Relaxed point defects in Ba2F2S (P-3m1)

Each is one defect in a periodic cell, named by the atoms that it adds and removes. Nearby atoms may have rearranged, and its site needn't be the most stable one. Unless it was free, the lattice is the bulk crystal's, which may come from another functional.

One interstitial F atom (Ba38F39S19, charge -1), relaxed in r2SCAN:
96
Lattice="11.0894 -3.8415 -7.339 -2.2179 11.5244 -7.339 13.3073 0 7.339" pbc="T T T"
Ba 10.974 6.469 -12.705
F 8.87 4.962 -11.938
F 8.869 7.68 -11.074
F 8.873 2.557 -10.116
F 6.523 6.324 -10.063
F 11.216 6.323 -10.063
F 15.545 6.397 -10.12
Ba 8.87 5.231 -9.302
Ba 6.748 8.901 -9.302
Ba 11.08 1.276 -9.2
Ba 13.348 5.096 -9.207
Ba 2.22 8.97 -9.201
S 8.869 -0.017 -7.332
S 13.306 -0.011 -7.336
S 6.654 3.848 -7.339
S 15.544 3.825 -7.321
S 11.087 3.851 -7.342
S 4.441 7.678 -7.338
S 8.868 7.682 -7.272
S 13.302 7.681 -7.339
S 17.745 7.683 -7.332
Ba 15.568 -1.253 -5.469
Ba 13.293 2.541 -5.459
Ba 4.429 2.574 -5.466
Ba 8.879 2.555 -5.473
Ba 17.766 2.583 -5.451
Ba 2.201 6.421 -5.457
Ba 6.648 6.4 -5.46
Ba 11.094 6.397 -5.466
Ba 15.54 6.403 -5.455
Ba 4.422 10.235 -5.469
Ba 8.861 10.242 -5.465
Ba 11.087 -1.413 -5.368
Ba 20.075 6.469 -5.364
F 8.728 -2.479 -4.602
F 13.447 -2.479 -4.601
F 6.639 1.3 -4.555
F 11.087 1.27 -4.558
F 15.535 1.302 -4.555
F 8.871 5.122 -4.55
F 2.206 8.967 -4.552
F 11.084 8.963 -4.551
F 15.498 8.965 -4.551
F 19.953 1.261 -4.548
F 4.421 5.123 -4.549
F 13.313 5.114 -4.549
F 17.749 5.126 -4.547
F 6.644 8.964 -4.54
F 6.653 -1.285 -2.779
F 15.521 -1.286 -2.784
F 19.945 -1.276 -2.787
F 17.731 2.54 -2.779
F 4.447 2.561 -2.789
F 8.863 2.576 -2.792
F 13.307 2.573 -2.786
F 2.228 6.382 -2.78
F 6.649 6.399 -2.778
F 11.094 6.391 -2.787
F 15.507 6.402 -2.782
F 8.868 10.239 -2.791
F 13.313 10.242 -2.797
F 11.088 -1.142 -2.727
Ba 13.206 -2.624 -1.966
Ba 17.725 -2.565 -1.877
Ba 22.167 -2.56 -1.872
Ba 2.219 1.281 -1.877
Ba 6.662 1.261 -1.878
Ba 11.083 1.316 -1.878
Ba 15.499 1.26 -1.885
Ba 19.97 1.293 -1.874
Ba 4.437 5.11 -1.871
Ba 8.874 5.136 -1.88
Ba 13.303 5.13 -1.872
Ba 17.699 5.095 -1.867
Ba 6.674 8.968 -1.859
Ba 11.093 8.96 -1.875
S 4.423 0.004 0.004
S 8.87 -0.011 -0.002
S 13.29 -0.015 -0.004
S 17.718 0.015 -0.014
S 11.086 3.837 0
S 15.492 3.83 0.014
S 6.683 3.853 -0.013
S 8.886 7.693 0.006
S 13.3 7.689 0.005
Ba 15.5 -1.286 1.864
Ba 19.911 -1.256 1.874
Ba 8.869 2.549 1.875
Ba 13.3 2.543 1.881
Ba 11.091 6.356 1.879
F 6.667 1.278 2.787
F 11.076 1.286 2.786
F 15.525 1.284 2.779
F 13.314 5.1 2.793
F 13.302 2.557 4.55
S 13.305 -0.004 7.257
